Relaxed surfaces of Y4O6F (P-1)

Miller indices refer to the conventional cell with roughly a = 9.3 Å, b = 9.3 Å, c = 9.3 Å, alpha = 109.5°, beta = 109.5°, gamma = 109.5°. A slab's termination, or an adsorbate's site, needn't be the most stable one. Unless it was free, the lattice is the bulk crystal's, which may come from another functional.

A (10-1) slab (16 F, 96 O and 64 Y atoms), relaxed in r2SCAN with the first 86 atoms held:
176
Lattice="9.3515 0 0 -3.4627 17.4189 0 0 0 30.4259" pbc="T T F"
O 6.565 0.043 11.948
O 6.735 6.429 11.885
O 0.158 8.752 11.948
O 0.328 15.139 11.885
Y 7.61 2.104 12.046
O 3.892 4.189 12.02
Y 4.407 6.458 12.046
Y 1.203 10.813 12.046
O -2.516 12.898 12.02
Y -2 15.168 12.046
O 1.978 0.019 12.072
O -0.696 4.165 12.144
O 4.922 8.728 12.072
O 2.249 12.874 12.144
O 2.079 6.488 12.207
O 5.023 15.197 12.207
Y 7.299 8.524 12.298
Y 0.892 17.233 12.298
O 1.807 3.272 13.746
Y 7.439 5.202 13.726
O 4.751 11.981 13.746
Y 1.032 13.911 13.726
O 8.576 1.046 13.793
O 6.471 3.005 13.759
Y 1.164 7.7 13.825
O 2.169 9.755 13.793
O 0.064 11.714 13.759
Y 4.108 16.41 13.825
Y 4.233 3.309 14.045
Y -2.174 12.019 14.045
Y 1.443 1.077 14.085
O 3.796 1.114 14.097
O 5.157 5.483 14.101
O -1.075 7.297 14.085
F 3.603 7.534 14.105
Y 4.387 9.787 14.085
O 6.74 9.823 14.097
O -1.25 14.193 14.101
O 1.87 16.006 14.085
F -2.804 16.243 14.105
O 5.976 6.054 15.213
O -0.431 14.763 15.213
Y 7.791 2.166 15.544
Y 1.384 10.875 15.544
O 8.319 4.33 15.617
O 1.684 6.388 15.587
O 1.912 13.039 15.617
O 4.629 15.097 15.587
F 6.7 0.047 15.74
F 0.293 8.756 15.74
Y 1.193 4.208 15.828
Y 7.341 8.562 15.828
Y 4.138 12.917 15.828
Y 0.934 17.272 15.828
F 5.038 8.368 15.915
F -1.369 17.078 15.915
O 3.419 4.085 16.038
O 6.364 12.795 16.038
O 0.703 2.027 16.068
Y 3.947 6.25 16.111
O 3.647 10.736 16.068
Y -2.46 14.959 16.111
O 5.762 2.361 16.442
O -0.645 11.071 16.442
F 8.136 0.881 17.55
O 3.462 1.118 17.57
O 6.581 2.932 17.554
Y 7.505 5.106 17.61
O -1.409 7.302 17.559
Y 0.944 7.338 17.571
F 1.728 9.591 17.55
O 6.406 9.828 17.57
O 0.174 11.641 17.554
Y 1.098 13.815 17.61
O 1.536 16.011 17.559
Y 3.888 16.047 17.571
Y 1.223 0.715 17.83
Y 4.168 9.424 17.83
Y 4.3 3.213 17.929
O 0.58 5.144 17.909
O 5.267 5.41 17.896
O 3.162 7.37 17.862
Y -2.108 11.923 17.929
O 3.524 13.853 17.909
O -1.14 14.12 17.896
O 6.107 16.079 17.862
F 3.342 5.023 7.157
F 6.281 13.504 7.831
F -0.303 3.495 7.911
O 5.395 8.624 8.044
O 2.32 0.124 8.125
O 5.266 2.302 8.146
Y 4.997 6.6 8.087
O -1.083 10.874 8.097
O 3.401 10.884 8.135
F 1.801 12.945 8.157
Y -1.497 15.396 8.2
Y 4.538 0.191 8.415
Y 1.509 4.712 8.416
Y -1.722 8.802 8.394
Y 4.132 12.837 8.373
O 7.115 6.486 8.503
Y 7.396 1.97 8.601
O 0.453 8.57 8.591
Y 1.191 10.675 8.587
O 0.585 15.471 8.696
O 5.823 16.104 8.744
O 3.229 17.381 8.669
O 2.945 6.534 9.056
O 2.152 3.274 9.844
Y 4.494 9.702 9.79
F 5.163 5.289 9.894
Y -1.915 11.797 9.899
F -1.27 13.999 9.903
O 3.471 14.262 9.944
Y 4.48 3.131 10.027
O 0.442 5.621 9.98
O 3.7 7.377 10.009
O 5.122 11.871 10.029
O -2.696 16.179 9.983
Y 1.619 0.933 10.053
Y 1.226 13.926 10.196
O 8.769 1.247 10.262
O 6.716 3.183 10.295
Y 7.611 5.254 10.259
O 7.006 9.632 10.314
O 0.306 11.859 10.298
Y 4.265 16.377 10.308
O 3.999 1.017 10.392
Y 1.391 7.77 10.355
O 2.323 9.814 10.398
Y 1.527 4.405 11.828
Y 4.501 13.08 11.824
Y 7.345 8.604 19.372
O 3.249 17.101 19.431
Y 0.931 17.341 19.379
O 0.332 1.924 19.452
O 3.11 4.274 19.54
O 0.338 8.434 19.516
Y 7.371 1.845 19.629
O 7.784 4.128 19.629
Y 0.917 10.647 19.596
O 3.231 10.611 19.555
O 1.441 12.865 19.58
O 6.095 12.976 19.555
Y 4.12 6.365 19.658
O 5.143 8.421 19.72
Y -2.234 15.08 19.686
O -1.282 17.141 19.722
O 5.049 2.043 19.845
O -1.363 10.724 19.781
Y 0.935 3.995 19.948
Y 3.9 12.754 19.928
O 2.75 7.466 21.059
O 5.789 16.075 21.123
Y 0.879 0.762 21.239
O 7.686 7.32 21.174
O 1.319 16.077 21.175
Y 4.159 3.346 21.339
O 5.121 5.33 21.253
Y 3.983 9.473 21.268
Y -2.187 12.042 21.292
O -1.193 13.982 21.288
Y 0.562 7.401 21.412
Y 0.993 13.952 21.409
Y 3.637 16.309 21.385
O 8.037 0.97 21.546
Y 7.279 5.161 21.458
O 0.236 5.305 21.519
O 3.247 14.091 21.467
O 2.127 2.551 21.591
O 5.179 11.234 21.593
F 0.201 11.72 21.777
O 1.653 9.529 21.852
F 6.292 3.253 22.277
O 2.324 9.609 23.009

A (010) slab (16 F, 96 O and 64 Y atoms), relaxed in r2SCAN with the first 88 atoms held:
176
Lattice="9.3289 0 0 3.3107 17.5459 0 0 0 30.3527" pbc="T T F"
Y 4.939 0.03 12.365
O 1.466 4.216 12.376
O 7.575 6.165 12.421
Y 1.93 8.803 12.365
O 7.786 12.989 12.376
O 4.566 14.938 12.421
O 4.409 2.345 12.499
O 10.729 11.118 12.499
O 9.072 1.827 12.635
Y 2.076 2.086 12.567
Y 5.236 6.472 12.567
O 6.063 10.6 12.635
Y 8.396 10.859 12.567
Y 11.556 15.245 12.567
O 2.898 6.78 12.713
O 9.217 15.553 12.713
Y 8.542 4.141 12.769
O 9.006 8.729 12.758
Y 5.533 12.914 12.769
O 5.997 17.502 12.758
O 4.631 5.102 14.243
O 10.951 13.875 14.243
O 5.945 0.694 14.264
Y 2.318 5.285 14.292
O 5.951 7.704 14.295
O 2.936 9.467 14.264
Y 8.638 14.058 14.292
O 12.271 16.477 14.295
Y 8.221 7.434 14.408
Y 5.212 16.207 14.408
F 2.92 2.968 14.532
Y 5.273 2.956 14.529
O 7.473 3.244 14.481
Y 2.264 11.729 14.529
F 9.239 11.741 14.532
O 4.464 12.017 14.481
Y 8.15 1.024 14.565
O 9.339 5.506 14.571
Y 5.141 9.797 14.565
O 6.329 14.279 14.571
O 0.956 1.399 15.176
O 7.276 10.172 15.176
Y 5.113 6.545 16.004
O 9.426 8.503 16.017
Y 11.433 15.318 16.004
O 6.416 17.276 16.017
O 2.895 6.457 16.108
O 9.215 15.23 16.108
O 9.432 2.046 16.219
O 6.423 10.819 16.219
F 1.611 4.13 16.256
Y 8.486 4.243 16.33
Y 2.317 8.63 16.33
F 7.931 12.903 16.256
Y 5.477 13.016 16.33
Y 8.637 17.403 16.33
F 6.032 4.357 16.405
O 7.54 6.441 16.442
F 3.023 13.13 16.405
O 4.531 15.214 16.442
O 4.748 2.03 16.553
O 4.538 8.757 16.643
O 11.068 10.802 16.553
O 10.857 17.53 16.643
Y 2.53 1.942 16.656
Y 8.85 10.715 16.656
O 6.687 7.087 17.484
O 3.678 15.86 17.484
O 7.634 2.981 18.09
Y 2.37 5.53 18.132
F 4.724 5.519 18.129
Y 8.823 7.463 18.096
O 4.624 11.754 18.09
Y 8.69 14.303 18.132
F 11.043 14.292 18.129
Y 5.813 16.236 18.096
O 9.499 5.243 18.18
O 6.49 14.016 18.18
Y 8.751 1.053 18.252
Y 5.742 9.826 18.252
O 1.692 0.782 18.366
Y 5.325 3.202 18.369
O 3.012 3.385 18.417
O 1.698 7.793 18.396
O 8.012 9.555 18.366
Y 2.316 11.975 18.369
O 9.332 12.158 18.417
O 8.018 16.566 18.396
F 9.825 9.537 7.743
O 9.493 13.615 8.325
O 8.276 14.403 8.408
F 9.956 16.46 8.429
F 5.863 17.51 8.354
F 4.535 8.792 8.504
Y 8.314 11.263 8.538
O 4.121 2.145 8.608
O 2.855 12.84 8.646
O 8.862 2.012 8.68
Y 1.665 2.198 8.682
O 6.017 4.288 8.657
O 6.209 11.096 8.714
O 3.142 6.597 8.869
Y 2.274 8.518 8.919
Y 4.971 12.953 8.855
O 7.309 13.45 8.929
Y 8.149 4.24 8.97
Y 11.61 14.945 9.043
Y 8.054 17.491 8.995
Y 5.35 6.343 9.118
O 4.467 15.037 9.142
O 7.712 6.365 9.15
O 1.192 4.136 9.352
O 3.513 1.783 9.923
O 9.899 10.759 9.895
Y 5.296 3.143 10.432
F 7.669 9.707 10.399
O 6.033 0.832 10.55
O 10.427 7.556 10.526
Y 5.345 9.947 10.464
F 1.275 1.083 10.603
Y 8.234 1.196 10.622
Y 2.277 5.611 10.643
O 3.092 9.682 10.619
O 9.061 11.793 10.552
Y 2.304 11.9 10.643
O 7.395 16.183 10.562
Y 8.15 7.568 10.844
O 5.794 7.781 10.841
O 4.551 12.217 10.85
Y 8.64 14.253 10.803
Y 5.054 16.318 10.767
O 12.073 16.565 10.758
O 7.506 3.407 10.896
O 4.509 5.157 10.869
O 10.851 14.031 10.87
Y 8.422 4.286 19.878
O 4.927 8.538 19.906
Y 5.443 13.12 19.916
O 4.756 1.705 19.983
Y 5.563 6.429 20.014
O 7.811 6.608 19.988
O 10.969 10.486 20.004
O 4.823 15.389 20.049
O 11.333 17.267 19.959
O 9.518 14.955 20.139
Y 2.386 2.036 20.199
O 9.452 2.334 20.189
Y 8.654 10.771 20.193
O 6.355 11.058 20.201
O 3.214 12.926 20.221
O 6.156 4.254 20.325
O 3.267 6.185 20.252
Y 9.034 17.178 20.343
Y 2.628 8.568 20.451
Y 11.811 15.004 20.487
O 1.834 0.552 21.649
Y 8.908 0.776 21.646
Y 5.722 9.631 21.643
Y 5.34 2.801 21.721
O 9.436 5.031 21.714
O 7.906 9.196 21.674
O 6.542 13.858 21.716
O 3.247 3.497 21.84
Y 11.472 11.849 21.809
O 9.291 12.01 21.812
Y 2.17 5.41 21.91
Y 8.566 7.203 21.888
O 10.712 7.515 21.931
Y 5.745 15.969 21.884
O 7.888 16.335 21.936
O 3.622 10.075 22.016
Y 8.794 14.139 21.985
O 6.833 1.338 22.053
F 6.04 7.109 22.148
O 11.038 14.005 22.263
F 3.377 16.212 22.332
